Relaxed structures: I4/mmm HfH2(101) on F-43m InSb(100)

13 cells of HfH2(101) on 6 of InSb(100), with [1-2-1] along [01-1]; the film is strained by +4.5% and −1.2% in the plane and −1.4% along its normal. The learned potential PET-MAD placed the film on the substrate, for up to three pairs of terminations. DFT then relaxed up to 6 Å on each side of the interface, with the rest of the substrate held and the rest of the film rigid, and the same atoms of each slab alone.

The interface (104 H, 52 Hf, 42 In and 42 Sb atoms), relaxed in r2SCAN+rVV10:
240
Lattice="0 9.2313 0 -13.847 -4.6157 0 0 0 44.8" pbc="T T F"
In -11.52 -2.329 6.802
Sb -8.83 -2.308 6.779
Sb -13.446 2.307 6.779
Sb -9.595 2.306 6.777
In -6.904 2.287 6.802
Sb -4.215 2.307 6.779
Sb -0.364 2.307 6.777
Sb -4.979 6.922 6.777
In -2.288 6.902 6.802
In -13.845 -0.002 8.472
In -9.226 -0.002 8.473
In -4.613 -0.002 8.472
In -13.842 4.614 8.473
In -9.229 4.613 8.472
In -4.61 4.614 8.473
Sb -11.535 -0.013 10.128
Sb -6.919 0.013 10.131
Sb -2.304 -0.013 10.128
Sb -11.534 4.629 10.131
Sb -6.92 4.602 10.128
Sb -2.303 4.629 10.131
In -11.539 -2.308 11.744
In -6.923 -2.308 11.744
In -11.539 2.308 11.744
In -6.923 2.308 11.744
In -2.308 2.308 11.744
In -2.308 6.923 11.744
Sb -9.231 -2.308 13.376
Sb -9.231 2.308 13.376
Sb -4.616 2.308 13.376
Sb 0 2.308 13.376
Sb -4.616 6.923 13.376
Sb 0 6.923 13.376
In -9.231 0 15.008
In -4.616 0 15.008
In 0 0 15.008
In -9.231 4.616 15.008
In -4.616 4.616 15.008
In 0 4.616 15.008
Sb -11.539 0 16.639
Sb -6.923 0 16.639
Sb -2.308 0 16.639
Sb -11.539 4.616 16.639
Sb -6.923 4.616 16.639
Sb -2.308 4.616 16.639
In -11.539 -2.308 18.271
In -6.923 -2.308 18.271
In -11.539 2.308 18.271
In -6.923 2.308 18.271
In -2.308 2.308 18.271
In -2.308 6.923 18.271
Sb -9.231 -2.308 19.903
Sb -9.231 2.308 19.903
Sb -4.616 2.308 19.903
Sb 0 2.308 19.903
Sb -4.616 6.923 19.903
Sb 0 6.923 19.903
In -9.231 0 21.535
In -4.616 0 21.535
In 0 0 21.535
In -9.231 4.616 21.535
In -4.616 4.616 21.535
In 0 4.616 21.535
Sb -6.918 4.474 23.084
Sb -11.554 4.635 23.138
Sb -2.308 4.894 23.071
Sb -6.934 -0.085 23.176
Sb -2.278 0.169 23.245
Sb -11.53 -0.138 23.255
In -11.54 2.287 24.713
In -2.252 2.626 24.697
In -7.049 6.742 24.745
In -6.918 2.254 24.852
In -2.216 7.09 24.913
In -11.313 -2.418 25.015
Sb -4.633 6.543 26.266
Sb -9.285 2.744 26.384
Sb -4.509 2.795 26.527
Sb -13.687 1.897 26.624
In -0.453 3.446 26.641
In -9.191 5.751 26.586
Sb -13.124 -3.963 26.743
In -5.288 -0.007 26.795
Sb -8.303 -0.404 26.873
H -3.262 -0.885 28.518
H -7.497 4.747 28.515
H -11.793 1.183 28.56
H -2.294 2.238 28.612
H -10.793 4.392 28.61
H -12.911 -1.874 28.716
H -9.789 -1.592 28.742
H -4.379 5.078 28.705
H -1.29 5.489 28.674
H -6.487 -1.372 28.756
H -5.546 1.904 28.828
H -0.226 8.712 28.773
H -8.604 1.605 28.856
Hf -11.213 -2.841 29.106
Hf -12.275 3.191 29.108
Hf -7.979 -2.527 29.236
Hf -13.291 0.014 29.204
Hf -10.078 0.365 29.222
Hf -3.756 1.019 29.227
Hf -0.524 1.461 29.208
Hf -8.998 3.562 29.163
Hf -4.713 7.066 29.181
Hf -1.602 7.44 29.25
Hf -6.913 0.646 29.321
Hf -5.838 3.843 29.267
Hf -2.644 4.228 29.268
H -10.513 2.318 29.833
H -12.637 -4.119 29.889
H -11.562 -0.905 29.884
H -1.989 0.165 29.888
H -13.696 1.936 29.886
H -7.304 2.619 29.914
H -4.101 2.949 29.897
H -0.905 3.359 29.926
H -9.468 5.469 29.892
H -6.219 5.816 29.861
H -3.03 6.143 29.901
H -8.385 -0.614 29.958
H -5.147 -0.273 29.953
H -11.252 -3.009 31.166
H -8.068 -2.66 31.248
H -13.376 -0.174 31.238
H -10.178 0.174 31.236
H -12.319 3.032 31.166
H -9.125 3.376 31.225
H -1.655 7.281 31.244
H -6.99 0.52 31.317
H -3.792 0.881 31.255
H -0.593 1.248 31.252
H -5.921 3.727 31.267
H -2.719 4.074 31.25
H -4.856 6.917 31.255
Hf -11.632 -1.071 31.912
Hf -8.453 -0.72 31.941
Hf -5.235 -0.383 31.945
Hf -2.033 -0.005 31.928
Hf -13.752 1.771 31.912
Hf -10.579 2.139 31.895
Hf -4.176 2.818 31.942
Hf -0.97 3.187 31.931
Hf -12.699 4.964 31.889
Hf -9.523 5.316 31.904
Hf -6.307 5.678 31.923
Hf -3.107 6.024 31.931
Hf -7.379 2.493 31.954
H -13.104 -2.36 32.546
H -9.929 -2.009 32.542
H -12.041 0.837 32.547
H -10.991 4.036 32.534
H -0.319 8.298 32.548
H -6.728 -1.65 32.551
H -8.868 1.206 32.552
H -5.657 1.547 32.555
H -2.453 1.901 32.551
H -7.799 4.407 32.552
H -4.588 4.745 32.554
H -1.384 5.103 32.552
H -3.511 7.937 32.552
H -11.803 -1.33 33.923
H -8.608 -0.975 33.923
H -5.412 -0.62 33.923
H -2.217 -0.264 33.923
H -10.738 1.866 33.923
H -7.543 2.221 33.923
H -4.347 2.576 33.923
H -1.152 2.931 33.923
H -12.868 4.706 33.923
H -9.673 5.061 33.923
H -6.477 5.416 33.923
H -3.282 5.771 33.923
H -0.086 6.127 33.923
Hf -13.275 -2.596 34.559
Hf -10.079 -2.241 34.559
Hf -6.884 -1.886 34.559
Hf -12.21 0.6 34.559
Hf -9.014 0.955 34.559
Hf -5.819 1.31 34.559
Hf -2.623 1.665 34.559
Hf -11.144 3.795 34.559
Hf -7.949 4.15 34.559
Hf -4.753 4.505 34.559
Hf -1.558 4.86 34.559
Hf -3.688 7.701 34.559
Hf -0.493 8.056 34.559
H -11.547 -3.516 35.261
H -13.678 -0.676 35.261
H -10.482 -0.321 35.261
H -7.287 0.034 35.261
H -4.091 0.389 35.261
H -0.896 0.745 35.261
H -12.613 2.52 35.261
H -9.417 2.875 35.261
H -6.222 3.23 35.261
H -3.026 3.585 35.261
H -8.352 6.07 35.261
H -5.157 6.425 35.261
H -1.961 6.78 35.261
H -13.416 -2.82 36.633
H -10.221 -2.465 36.633
H -7.025 -2.11 36.633
H -12.351 0.375 36.633
H -9.156 0.731 36.633
H -5.96 1.086 36.633
H -2.765 1.441 36.633
H -11.286 3.571 36.633
H -8.091 3.926 36.633
H -4.895 4.281 36.633
H -1.7 4.636 36.633
H -3.83 7.476 36.633
H -0.634 7.832 36.633
Hf -11.696 -3.748 37.258
Hf -13.826 -0.907 37.258
Hf -10.631 -0.552 37.258
Hf -7.435 -0.197 37.258
Hf -4.24 0.158 37.258
Hf -1.044 0.513 37.258
Hf -12.761 2.288 37.258
Hf -9.566 2.643 37.258
Hf -6.37 2.998 37.258
Hf -3.175 3.353 37.258
Hf -8.501 5.839 37.258
Hf -5.305 6.194 37.258
Hf -2.11 6.549 37.258
H -12.08 -1.763 38.046
H -8.884 -1.408 38.046
H -5.689 -1.053 38.046
H -2.494 -0.698 38.046
H -11.015 1.432 38.046
H -7.819 1.787 38.046
H -4.624 2.142 38.046
H -1.429 2.497 38.046
H -13.145 4.273 38.046
H -9.95 4.628 38.046
H -6.754 4.983 38.046
H -3.559 5.338 38.046
H -0.363 5.693 38.046

The strained slab of I4/mmm HfH2(101) alone (104 H and 52 Hf atoms), relaxed in r2SCAN+rVV10:
156
Lattice="0 9.2313 0 -13.847 -4.6157 0 0 0 23.04" pbc="T T F"
H -12.793 -1.826 6.714
H -9.598 -1.471 6.714
H -6.403 -1.115 6.714
H -3.207 -0.76 6.714
H -11.728 1.37 6.714
H -8.533 1.725 6.714
H -5.337 2.08 6.714
H -2.142 2.435 6.714
H -10.663 4.565 6.714
H -7.468 4.92 6.714
H -4.272 5.276 6.714
H -1.077 5.63 6.714
H -0.012 8.826 6.714
Hf -11.031 -2.692 7.551
Hf -7.836 -2.337 7.551
Hf -13.162 0.148 7.551
Hf -9.966 0.503 7.551
Hf -6.771 0.858 7.551
Hf -3.575 1.213 7.551
Hf -0.38 1.568 7.551
Hf -12.096 3.343 7.551
Hf -8.901 3.699 7.552
Hf -5.705 4.054 7.551
Hf -2.51 4.409 7.551
Hf -4.64 7.249 7.551
Hf -1.445 7.604 7.551
H -12.511 -3.976 8.126
H -11.446 -0.78 8.126
H -8.25 -0.425 8.126
H -5.055 -0.07 8.126
H -1.859 0.285 8.126
H -13.576 2.06 8.126
H -10.381 2.415 8.126
H -7.185 2.77 8.126
H -3.99 3.125 8.126
H -0.794 3.48 8.126
H -9.316 5.611 8.126
H -6.12 5.966 8.126
H -2.925 6.321 8.126
H -11.178 -2.927 9.507
H -7.983 -2.572 9.507
H -13.308 -0.087 9.507
H -10.113 0.269 9.507
H -6.918 0.624 9.507
H -3.722 0.979 9.507
H -0.527 1.334 9.507
H -12.243 3.109 9.507
H -9.048 3.464 9.507
H -5.853 3.819 9.507
H -2.657 4.174 9.507
H -4.787 7.014 9.507
H -1.592 7.369 9.507
Hf -12.66 -4.218 10.198
Hf -11.595 -1.023 10.199
Hf -8.399 -0.668 10.199
Hf -5.204 -0.313 10.198
Hf -2.008 0.042 10.198
Hf -13.725 1.818 10.198
Hf -10.529 2.173 10.199
Hf -7.334 2.528 10.198
Hf -4.138 2.883 10.199
Hf -0.943 3.238 10.199
Hf -9.464 5.368 10.198
Hf -6.269 5.723 10.198
Hf -3.074 6.078 10.198
H -13.064 -2.302 10.831
H -9.869 -1.947 10.831
H -6.673 -1.591 10.831
H -11.999 0.894 10.831
H -8.803 1.249 10.831
H -5.608 1.604 10.831
H -2.413 1.959 10.831
H -10.934 4.089 10.831
H -7.738 4.444 10.831
H -4.543 4.799 10.831
H -1.347 5.154 10.831
H -3.478 7.995 10.831
H -0.282 8.35 10.831
H -11.756 -1.299 12.197
H -8.561 -0.944 12.197
H -5.365 -0.589 12.197
H -2.17 -0.234 12.197
H -10.691 1.896 12.197
H -7.496 2.251 12.197
H -4.3 2.606 12.197
H -1.105 2.961 12.197
H -12.822 4.737 12.197
H -9.626 5.092 12.197
H -6.431 5.447 12.197
H -3.235 5.802 12.197
H -0.04 6.157 12.197
Hf -13.228 -2.566 12.832
Hf -10.033 -2.211 12.832
Hf -6.837 -1.855 12.832
Hf -12.163 0.63 12.832
Hf -8.967 0.985 12.832
Hf -5.772 1.34 12.832
Hf -2.576 1.695 12.832
Hf -11.098 3.825 12.832
Hf -7.902 4.18 12.832
Hf -4.707 4.535 12.832
Hf -1.511 4.891 12.832
Hf -3.642 7.731 12.832
Hf -0.446 8.086 12.832
H -11.501 -3.486 13.535
H -13.631 -0.645 13.535
H -10.436 -0.29 13.535
H -7.24 0.065 13.535
H -4.045 0.42 13.535
H -0.849 0.775 13.535
H -12.566 2.55 13.535
H -9.37 2.905 13.535
H -6.175 3.26 13.535
H -2.979 3.615 13.535
H -8.305 6.101 13.535
H -5.11 6.456 13.535
H -1.914 6.811 13.535
H -13.37 -2.79 14.907
H -10.174 -2.435 14.907
H -6.979 -2.08 14.907
H -12.305 0.406 14.907
H -9.109 0.761 14.907
H -5.914 1.116 14.907
H -2.718 1.471 14.907
H -11.239 3.601 14.907
H -8.044 3.956 14.907
H -4.848 4.311 14.907
H -1.653 4.666 14.907
H -3.783 7.507 14.907
H -0.588 7.862 14.907
Hf -11.649 -3.717 15.531
Hf -13.78 -0.877 15.531
Hf -10.584 -0.522 15.531
Hf -7.389 -0.167 15.531
Hf -4.193 0.188 15.531
Hf -0.998 0.543 15.531
Hf -12.714 2.319 15.531
Hf -9.519 2.674 15.531
Hf -6.324 3.029 15.531
Hf -3.128 3.384 15.531
Hf -8.454 5.869 15.531
Hf -5.258 6.224 15.531
Hf -2.063 6.579 15.531
H -12.033 -1.733 16.319
H -8.838 -1.378 16.319
H -5.642 -1.023 16.319
H -2.447 -0.668 16.319
H -10.968 1.463 16.319
H -7.773 1.818 16.319
H -4.577 2.173 16.319
H -1.382 2.528 16.319
H -13.098 4.303 16.319
H -9.903 4.658 16.319
H -6.707 5.013 16.319
H -3.512 5.368 16.319
H -0.317 5.723 16.319

The interface (104 H, 52 Hf, 42 In and 42 Sb atoms), relaxed in r2SCAN+rVV10:
240
Lattice="0 9.2313 0 -13.847 -4.6157 0 0 0 48" pbc="T T F"
Sb -13.841 -2.311 7.412
Sb -9.226 2.305 7.412
Sb -4.61 6.92 7.412
In -13.842 -4.061 9.52
In -13.841 -0.571 9.524
In -4.609 -0.571 9.524
In -9.227 0.554 9.52
In -9.225 4.045 9.524
In -4.611 5.17 9.52
Sb -6.917 0.003 11.049
Sb -11.532 4.619 11.049
Sb -2.301 4.619 11.049
Sb -11.536 0.004 11.05
Sb -2.305 0.004 11.05
Sb -6.92 4.62 11.05
In -11.519 -2.302 12.709
In -6.944 -2.302 12.707
In -11.56 2.314 12.707
In -6.903 2.314 12.709
In -2.329 2.313 12.707
In -2.288 6.929 12.709
Sb -9.231 -2.308 14.331
Sb -9.231 2.308 14.331
Sb -4.616 2.308 14.331
Sb 0 2.308 14.331
Sb -4.616 6.923 14.331
Sb 0 6.923 14.331
In -9.231 0 15.963
In -4.616 0 15.963
In 0 0 15.963
In -9.231 4.616 15.963
In -4.616 4.616 15.963
In 0 4.616 15.963
Sb -11.539 0 17.595
Sb -6.923 0 17.595
Sb -2.308 0 17.595
Sb -11.539 4.616 17.595
Sb -6.923 4.616 17.595
Sb -2.308 4.616 17.595
In -11.539 -2.308 19.226
In -6.923 -2.308 19.226
In -11.539 2.308 19.226
In -6.923 2.308 19.226
In -2.308 2.308 19.226
In -2.308 6.923 19.226
Sb -9.231 -2.308 20.858
Sb -9.231 2.308 20.858
Sb -4.616 2.308 20.858
Sb 0 2.308 20.858
Sb -4.616 6.923 20.858
Sb 0 6.923 20.858
In -9.231 0 22.49
In -4.616 0 22.49
In 0 0 22.49
In -9.231 4.616 22.49
In -4.616 4.616 22.49
In 0 4.616 22.49
Sb -11.539 0 24.122
Sb -6.923 0 24.122
Sb -2.308 0 24.122
Sb -11.539 4.616 24.122
Sb -6.923 4.616 24.122
Sb -2.308 4.616 24.122
In -11.631 -2.355 25.674
In -6.939 -2.268 25.662
In -2.167 6.898 25.741
In -6.979 2.277 25.846
In -2.552 2.369 25.768
In -11.43 2.331 25.876
Sb -4.57 7.175 27.149
Sb -9.276 -2.34 27.169
Sb -0.138 2.091 27.175
Sb -4.727 2.512 27.606
Sb -9.196 2.317 27.664
Sb -0.073 6.801 27.695
In -9.94 -0.237 28.999
In -3.992 0.071 29.017
In -5.012 5.127 29.027
In -13.078 -0.707 29.085
In -0.744 0.036 29.077
In -8.481 4.91 29.064
Sb -6.986 -0.866 29.445
Sb -1.991 5.282 29.416
Sb -11.418 4.525 29.527
H -4.216 1.558 31.124
H -1.009 1.881 31.072
H -11.657 -2.385 31.234
H -8.53 -2.149 31.206
H -10.549 0.866 31.188
H -7.402 1.254 31.157
H -6.319 4.146 31.223
H -5.218 7.422 31.227
H -2.101 7.836 31.182
H -13.681 0.447 31.339
H -9.465 3.792 31.326
H -12.781 3.517 31.363
H -3.087 4.584 31.452
Hf -6.735 6.172 31.52
Hf -2.438 0.555 31.643
Hf -13.118 -3.67 31.745
Hf -9.962 5.835 31.744
Hf -11.918 -0.434 31.763
Hf -8.752 -0.114 31.791
Hf -5.62 0.224 31.758
Hf -1.266 3.765 31.797
Hf -3.517 6.58 31.779
Hf -0.358 6.937 31.81
Hf -10.995 2.707 31.853
Hf -4.54 3.406 31.888
Hf -7.751 3.047 31.968
H -10.24 -1.402 32.448
H -3.892 -0.688 32.432
H -2.788 2.496 32.431
H -5.016 5.354 32.44
H -0.748 8.921 32.449
H -13.421 -1.745 32.461
H -7.073 -1.083 32.454
H -12.44 1.455 32.491
H -9.239 1.789 32.502
H -6.002 2.124 32.496
H -11.419 4.651 32.522
H -8.176 5.018 32.45
H -1.769 5.671 32.525
H -6.801 6.112 33.715
H -13.202 -3.832 33.788
H -12.11 -0.64 33.813
H -8.907 -0.298 33.819
H -5.71 0.049 33.798
H -2.531 0.434 33.753
H -1.463 3.621 33.823
H -9.994 5.761 33.803
H -3.618 6.458 33.792
H -0.415 6.82 33.809
H -11.067 2.566 33.866
H -7.865 2.91 33.913
H -4.654 3.257 33.857
Hf -13.566 -1.884 34.481
Hf -10.366 -1.534 34.498
Hf -7.164 -1.211 34.461
Hf -3.961 -0.822 34.48
Hf -12.518 1.308 34.51
Hf -9.322 1.648 34.522
Hf -6.109 1.998 34.519
Hf -2.908 2.362 34.486
Hf -11.451 4.514 34.503
Hf -8.242 4.886 34.501
Hf -5.082 5.214 34.479
Hf -1.864 5.557 34.501
Hf -0.809 8.769 34.484
H -11.856 -2.803 35.108
H -8.658 -2.448 35.109
H -10.801 0.372 35.128
H -7.587 0.709 35.126
H -4.388 1.076 35.12
H -1.2 1.448 35.112
H -12.937 3.229 35.123
H -9.728 3.585 35.134
H -6.535 3.926 35.139
H -3.349 4.283 35.127
H -0.145 4.637 35.124
H -5.454 7.126 35.099
H -2.268 7.475 35.116
H -13.748 -2.142 36.496
H -10.553 -1.787 36.496
H -7.357 -1.432 36.496
H -4.162 -1.077 36.496
H -12.683 1.053 36.496
H -9.488 1.409 36.496
H -6.292 1.763 36.496
H -3.097 2.119 36.496
H -11.618 4.249 36.496
H -8.422 4.604 36.496
H -5.227 4.959 36.496
H -2.032 5.314 36.496
H -0.966 8.509 36.496
Hf -12.024 -3.053 37.132
Hf -8.829 -2.698 37.132
Hf -10.959 0.142 37.132
Hf -7.764 0.497 37.132
Hf -4.568 0.852 37.132
Hf -1.373 1.207 37.132
Hf -13.089 2.983 37.132
Hf -9.894 3.338 37.132
Hf -6.699 3.693 37.132
Hf -3.503 4.048 37.132
Hf -0.308 4.403 37.132
Hf -5.633 6.888 37.132
Hf -2.438 7.243 37.132
H -13.492 -4.329 37.834
H -12.427 -1.133 37.834
H -9.232 -0.778 37.834
H -6.037 -0.423 37.834
H -2.841 -0.068 37.834
H -11.362 2.062 37.834
H -8.167 2.417 37.834
H -4.971 2.772 37.834
H -1.776 3.127 37.834
H -10.297 5.258 37.834
H -7.102 5.613 37.834
H -3.906 5.968 37.834
H -0.711 6.323 37.834
H -12.166 -3.277 39.206
H -8.97 -2.922 39.206
H -11.101 -0.082 39.206
H -7.905 0.273 39.206
H -4.71 0.628 39.206
H -1.514 0.983 39.206
H -13.231 2.758 39.206
H -10.036 3.114 39.206
H -6.84 3.469 39.206
H -3.645 3.824 39.206
H -0.449 4.179 39.206
H -5.775 6.664 39.206
H -2.58 7.019 39.206
Hf -12.576 -1.365 39.831
Hf -9.38 -1.01 39.831
Hf -6.185 -0.655 39.831
Hf -2.99 -0.3 39.831
Hf -11.511 1.831 39.831
Hf -8.315 2.186 39.831
Hf -5.12 2.541 39.831
Hf -1.924 2.896 39.831
Hf -13.641 4.671 39.831
Hf -10.446 5.026 39.831
Hf -7.25 5.381 39.831
Hf -4.055 5.736 39.831
Hf -0.859 6.091 39.831
H -10.83 -2.221 40.619
H -7.634 -1.865 40.619
H -12.96 0.62 40.619
H -9.764 0.975 40.619
H -6.569 1.33 40.619
H -3.374 1.685 40.619
H -0.178 2.04 40.619
H -11.895 3.815 40.619
H -8.699 4.17 40.619
H -5.504 4.525 40.619
H -2.308 4.88 40.619
H -4.439 7.721 40.619
H -1.243 8.076 40.619
